Relaxed structures: Zn(0001) on KBr(001) (rock salt structure)

The metal film is strained to fit the substrate, and the learned potential PET-MAD placed it. DFT then relaxed the substrate's upper half and the film's two nearest planes, with the rest of the film rigid.

The strained film alone (56 Zn atoms), relaxed in r2SCAN+rVV10:
56
Lattice="4.6221 0 0 0 18.4884 0 0 0 28.1105" pbc="T T F"
Zn 2.264 0.06 15.543
Zn 4.576 1.378 15.544
Zn 2.265 2.697 15.503
Zn 4.575 4.017 15.545
Zn 2.263 5.337 15.543
Zn 4.574 6.657 15.542
Zn 2.264 7.976 15.533
Zn 4.575 9.297 15.543
Zn 2.264 10.617 15.541
Zn 4.575 11.938 15.541
Zn 2.264 13.256 15.541
Zn 4.576 14.578 15.544
Zn 4.576 17.227 15.543
Zn 2.263 15.903 15.595
Zn 0.72 0.058 17.902
Zn 3.028 1.378 17.901
Zn 0.718 2.698 17.898
Zn 3.028 4.016 17.901
Zn 0.72 5.337 17.899
Zn 3.03 6.657 17.901
Zn 0.719 7.977 17.899
Zn 3.03 9.298 17.9
Zn 0.718 10.618 17.9
Zn 3.029 11.94 17.9
Zn 0.718 13.259 17.903
Zn 3.032 14.582 17.896
Zn 0.724 15.903 17.899
Zn 3.033 17.223 17.897
Zn 2.265 0.055 20.198
Zn 4.576 1.375 20.198
Zn 2.265 2.696 20.198
Zn 4.576 4.017 20.198
Zn 2.265 5.337 20.198
Zn 4.576 6.658 20.198
Zn 2.265 7.978 20.198
Zn 4.576 9.299 20.198
Zn 2.265 10.62 20.198
Zn 4.576 11.94 20.198
Zn 2.265 13.261 20.198
Zn 4.576 14.581 20.198
Zn 2.265 15.902 20.198
Zn 4.576 17.223 20.198
Zn 0.724 0.055 22.568
Zn 3.035 1.375 22.568
Zn 0.724 2.696 22.568
Zn 3.035 4.016 22.568
Zn 0.724 5.337 22.568
Zn 3.035 6.658 22.568
Zn 0.724 7.978 22.568
Zn 3.035 9.299 22.568
Zn 0.724 10.62 22.568
Zn 3.035 11.94 22.568
Zn 0.724 13.261 22.568
Zn 3.035 14.581 22.568
Zn 0.724 15.902 22.568
Zn 3.035 17.223 22.568

The substrate's slab alone (12 Br and 12 K atoms), relaxed in r2SCAN+rVV10:
24
Lattice="4.6221 0 0 0 18.4884 0 0 0 28.1105" pbc="T T F"
Br 2.312 2.307 5.5
K 0.002 4.617 5.517
Br 2.312 6.929 5.5
K 0.002 9.239 5.517
Br 2.312 11.551 5.5
K 0.002 13.861 5.517
Br 2.312 16.173 5.5
K 0.002 18.483 5.517
Br 0 0 8.8
K 2.311 2.311 8.8
Br 0 4.622 8.8
K 2.311 6.933 8.8
Br 0 9.244 8.8
K 2.311 11.555 8.8
Br 0 13.866 8.8
K 2.311 16.177 8.8
K 0.001 0.001 12.086
Br 2.306 2.309 12.097
K 0.001 4.623 12.086
Br 2.306 6.932 12.097
K 0.001 9.245 12.086
Br 2.306 11.554 12.097
K 0.001 13.867 12.086
Br 2.306 16.176 12.097

The strained film alone (56 Zn atoms), relaxed in r2SCAN+rVV10:
56
Lattice="4.6221 0 0 0 18.4884 0 0 0 28.1105" pbc="T T F"
Zn 2.226 0.051 14.425
Zn 4.537 1.371 14.425
Zn 2.226 2.692 14.425
Zn 4.537 4.012 14.425
Zn 2.226 5.333 14.425
Zn 4.537 6.654 14.425
Zn 2.226 7.974 14.425
Zn 4.537 9.295 14.425
Zn 2.226 10.615 14.425
Zn 4.537 11.936 14.425
Zn 2.226 13.257 14.425
Zn 4.537 14.577 14.425
Zn 2.226 15.898 14.425
Zn 4.537 17.218 14.425
Zn 0.688 0.047 16.808
Zn 2.999 1.367 16.808
Zn 0.688 2.688 16.808
Zn 2.999 4.009 16.808
Zn 0.688 5.329 16.808
Zn 2.999 6.65 16.808
Zn 0.688 7.97 16.808
Zn 2.999 9.291 16.808
Zn 0.688 10.612 16.808
Zn 2.999 11.932 16.808
Zn 0.688 13.253 16.808
Zn 2.999 14.573 16.808
Zn 0.688 15.894 16.808
Zn 2.999 17.215 16.808
Zn 2.23 0.051 19.125
Zn 4.541 1.371 19.125
Zn 2.23 2.692 19.125
Zn 4.541 4.012 19.125
Zn 2.23 5.333 19.125
Zn 4.541 6.654 19.125
Zn 2.23 7.974 19.125
Zn 4.541 9.295 19.125
Zn 2.23 10.615 19.125
Zn 4.541 11.936 19.125
Zn 2.23 13.257 19.125
Zn 4.541 14.577 19.125
Zn 2.23 15.898 19.125
Zn 4.541 17.218 19.125
Zn 0.69 0.051 21.495
Zn 3.001 1.371 21.495
Zn 0.69 2.692 21.495
Zn 3.001 4.012 21.495
Zn 0.69 5.333 21.495
Zn 3.001 6.654 21.495
Zn 0.69 7.974 21.495
Zn 3.001 9.295 21.495
Zn 0.69 10.615 21.495
Zn 3.001 11.936 21.495
Zn 0.69 13.257 21.495
Zn 3.001 14.577 21.495
Zn 0.69 15.898 21.495
Zn 3.001 17.218 21.495
